Relaxed point defects in AsS (C2/c)

Each is one defect in a periodic cell, named by the atoms that it adds and removes. Nearby atoms may have rearranged, and its site needn't be the most stable one. Unless it was free, the lattice is the bulk crystal's, which may come from another functional.

Mn in place of one As atom (As23MnS24, charge -1, atomic moments summing to 4.5 μB), loosely relaxed in r2SCAN+rVV10:
48
Lattice="-9.9557 0 0.0188 -3.0358 -4.6435 -8.6689 -1.9421 -9.287 8.6783" pbc="T T T"
As -9.988 -5.662 -7.582
S -3.124 -4.347 -6.75
S -8.829 -4.182 -6.344
S -10.696 -6.851 -5.829
As -7.296 -5.486 -5.356
Mn -3.634 -2.799 -5.081
As -8.782 -7.608 -4.94
As -4.237 -6.333 -3.798
As -5.705 -8.445 -3.383
As -10.739 -3.719 -3.449
S -12.272 -7.068 -2.882
S -7.297 -2.497 -2.787
S -9.262 -5.132 -2.465
S -4.159 -9.751 -2.423
S -4.842 -5.162 -2.002
S -9.772 -9.806 -1.938
S -1.772 -3.171 -1.517
S -6.671 -7.843 -1.435
As -12.973 -8.282 -1.136
As -8.119 -3.73 -1.133
As -9.985 -11.406 -0.365
As -5.006 -6.76 -0.404
As -10.064 -2.158 -0.385
As -9.939 -7.185 0.4
As -4.96 -2.548 0.366
As -4.969 -11.925 0.536
As -1.91 -5.581 1.118
S -13.178 -10.694 1.356
As -6.948 -10.368 1.411
S -3.276 -1.479 1.382
S -8.243 -6.172 1.453
S -5.153 -4.145 1.937
S -10.204 -8.784 1.951
S -10.669 -4.159 2.405
S -5.663 -8.798 2.502
S -2.699 -6.763 2.822
S -7.792 -11.551 3.066
As -3.987 -10.04 3.379
As -9.212 -5.552 3.395
As -10.785 -7.621 3.75
As -11.101 -10.924 4.95
As -6.082 -6.32 4.94
As -7.577 -8.438 5.288
S -4.193 -7.07 5.892
S -6.064 -9.762 6.278
S -11.73 -9.81 6.78
S -8.596 -7.844 7.231
As -4.959 -8.291 7.6

Mn in place of one As atom (As23MnS24, charge +1, atomic moments summing to 3 μB), loosely relaxed in r2SCAN+rVV10:
48
Lattice="-9.9557 0 0.0188 -3.0358 -4.6435 -8.6689 -1.9421 -9.287 8.6783" pbc="T T T"
S -6.27 -6.099 -7.283
S -2.88 -4.486 -7.092
S -8.822 -4.214 -6.392
S -10.682 -6.907 -5.983
As -7.325 -5.538 -5.37
As -8.804 -7.69 -5.038
S -4.522 -2.946 -4.51
As -4.309 -6.404 -3.826
As -10.839 -3.375 -3.486
As -5.818 -8.495 -3.447
S -7.4 -2.454 -3.039
S -12.348 -7.169 -2.922
S -9.495 -5.043 -2.773
S -4.287 -9.823 -2.478
S -9.904 -9.71 -1.978
S -4.885 -5.253 -1.998
S -6.794 -7.902 -1.502
S -1.831 -2.996 -1.527
As -8.177 -3.823 -1.434
S -11.665 -12.407 -1.194
As -13.097 -8.366 -1.196
As -7.998 -12.725 -1.089
As -5.123 -6.862 -0.444
As -9.988 -2.182 -0.435
As -9.975 -11.232 -0.325
As -9.899 -7.098 0.29
As -4.85 -2.572 0.297
As -5.246 -11.838 0.72
As -1.966 -5.615 0.994
As -6.85 -1.073 0.961
S -8.251 -5.994 1.311
S -13.258 -10.767 1.715
S -5.09 -4.181 1.847
S -10.077 -8.69 1.873
S -10.816 -4.124 2.276
As -7.069 -11.011 2.462
S -6.083 -8.975 2.7
S -2.677 -6.798 2.743
Mn -4.433 -12.179 3.203
As -9.242 -5.391 3.246
As -4.135 -9.685 3.534
As -10.701 -7.514 3.661
As -11.15 -10.658 4.919
As -6.331 -6.298 4.925
As -7.73 -8.426 5.515
S -4.342 -6.971 5.746
S -6.095 -9.647 6.441
S -11.66 -9.704 6.852

Mn in place of one As atom (As23MnS24, charge +2), relaxed in r2SCAN+rVV10:
48
Lattice="-9.9557 0 0.0188 -3.0358 -4.6435 -8.6689 -1.9421 -9.287 8.6783" pbc="T T T"
S -6.399 -5.871 -7.376
As -10.058 -5.614 -7.434
S -3.325 -5.33 -6.27
S -8.931 -4.092 -6.248
S -10.589 -6.903 -5.673
As -7.312 -5.366 -5.377
As -8.611 -7.626 -4.952
Mn -3.032 -3.732 -4.83
S -4.96 -3.332 -4.006
As -5.295 -7.629 -3.875
S -7.712 -1.985 -3.61
As -11.13 -3.212 -3.372
As -3.46 -5.759 -3.266
S -4.22 -9.428 -3.101
S -9.519 -4.733 -2.753
S -11.821 -7.142 -2.447
S -6.56 -7.338 -2.043
S -9.562 -9.781 -1.869
As -8.081 -3.332 -1.825
As -13.08 -8.593 -1.311
S -4.271 -5.088 -1.3
S -1.753 -2.683 -1.303
S -11.618 -12.296 -1.149
As -9.788 -1.748 -0.635
As -5.018 -7.007 -0.444
As -9.728 -11.394 -0.331
As -9.495 -6.873 0.065
As -5.05 -2.362 0.314
As -11.531 -5.377 0.736
As -5.811 -12.758 1.313
S -7.906 -5.918 1.301
S -9.872 -8.602 1.472
S -4.986 -4.006 1.838
S -10.459 -4.012 2.137
S -3.917 -11.784 2.169
S -2.503 -6.683 2.289
S -6.62 -9.733 2.743
As -7.739 -11.674 2.776
As -9.059 -5.421 3.179
As -10.633 -7.55 3.273
As -4.819 -10.464 3.889
As -11.607 -10.301 4.62
As -6.276 -6.278 4.905
As -7.921 -8.255 5.467
S -4.337 -7.247 5.486
S -6.399 -9.725 6.266
S -11.719 -9.299 6.607
As -4.951 -8.354 7.329
